Relaxed surfaces of Mg2SeS (R-3m)

Miller indices refer to the conventional cell with roughly a = 3.8 Å, c = 18.5 Å. A slab's termination, or an adsorbate's site, needn't be the most stable one. Unless it was free, the lattice is the bulk crystal's, which may come from another functional.

A (10-14) slab (12 Mg, 6 S and 6 Se atoms), relaxed in r2SCAN:
24
Lattice="3.7684 0 0 0 7.5397 0 0 0 27.7151" pbc="T T F"
Se 1.884 1.878 7.003
S 1.884 5.675 7.182
Mg 0 3.829 7.297
Mg 0 7.494 7.338
Mg 1.884 1.836 9.777
Mg 1.884 5.709 9.779
S 0 0.019 9.87
Se 0 3.756 9.887
Mg 0 0.062 12.51
S 1.884 1.887 12.516
Se 1.884 5.662 12.5
Mg 0 3.717 12.592
Mg 1.884 1.939 15.123
S 0 3.77 15.199
Mg 1.884 5.594 15.205
Se 0 7.534 15.215
Se 1.884 1.901 17.829
S 1.884 5.637 17.845
Mg 0 3.82 17.938
Mg 0 7.487 17.936
Mg 1.884 1.827 20.418
Mg 1.884 5.702 20.378
S 0 7.521 20.533
Se 0 3.778 20.712

A (10-14) slab (16 Mg, 8 S and 8 Se atoms), relaxed in r2SCAN with the first 8 atoms held:
32
Lattice="3.7684 0 0 0 7.5397 0 0 0 33.0455" pbc="T T F"
Se 0 0 15.19
Mg 1.884 1.934 15.156
S 0 3.77 15.19
Mg 1.884 5.606 15.225
Mg 0 3.817 17.821
Se 1.884 1.883 17.855
S 1.884 5.653 17.855
Mg 0 7.489 17.89
Se 1.884 1.878 7
S 1.884 5.676 7.18
Mg 0 3.829 7.29
Mg 0 7.495 7.334
Mg 1.884 1.836 9.779
Mg 1.884 5.708 9.779
S 0 0.019 9.867
Se 0 3.756 9.879
Mg 0 0.063 12.499
S 1.884 1.89 12.518
Se 1.884 5.658 12.503
Mg 0 3.715 12.576
Mg 1.884 1.821 20.546
Se 0 3.765 20.542
Mg 1.884 5.708 20.47
S 0 7.534 20.527
S 1.884 1.865 23.178
Se 1.884 5.668 23.167
Mg 0 0.047 23.267
Mg 0 3.715 23.267
Mg 1.884 1.928 25.711
Mg 1.884 5.594 25.755
S 0 3.747 25.866
Se 0 0.006 26.045
